Relaxed point defects in Sr2Zr5N8 (Cm)

Each is one defect in a periodic cell, named by the atoms that it adds and removes. Nearby atoms may have rearranged, and its site needn't be the most stable one. Unless it was free, the lattice is the bulk crystal's, which may come from another functional.

One interstitial He atom (HeN16Sr4Zr10), relaxed in r2SCAN with the lattice free:
31
Lattice="0 6.6245 0.0004 7.5305 -1.6561 -0.0051 -0.4742 -4.9689 -8.8415" pbc="T T T"
He 6.979 -0.002 -8.741
N 4.393 -3.314 -8.558
N 4.375 -0.006 -8.561
Zr 2.355 -3.315 -7.661
Zr 2.353 -0.004 -7.664
Sr 5.576 -4.971 -6.891
Sr 5.574 -1.661 -6.891
N 0.502 -3.317 -6.621
N 0.499 -0.003 -6.62
N 2.943 -1.66 -5.801
N 2.943 1.652 -5.8
Zr 0.821 -1.66 -5.331
Zr 0.823 1.652 -5.33
N 5.676 -3.317 -4.853
N 5.676 -0.004 -4.852
Zr 3.656 -0.004 -4.351
Zr 3.656 3.308 -4.351
N 0.898 -0.005 -3.776
N 0.898 3.309 -3.776
Zr 6.29 -1.659 -3.316
Zr 6.29 1.652 -3.314
N 3.944 -1.661 -2.843
N 3.944 1.651 -2.843
N 6.416 -0.005 -2.014
N 6.413 3.309 -2.014
Sr 1.386 1.654 -1.828
Sr 1.385 4.963 -1.829
Zr 4.55 -0.002 -1.034
Zr 4.549 3.31 -1.037
N 2.521 -0.001 -0.107
N 2.503 3.307 -0.11
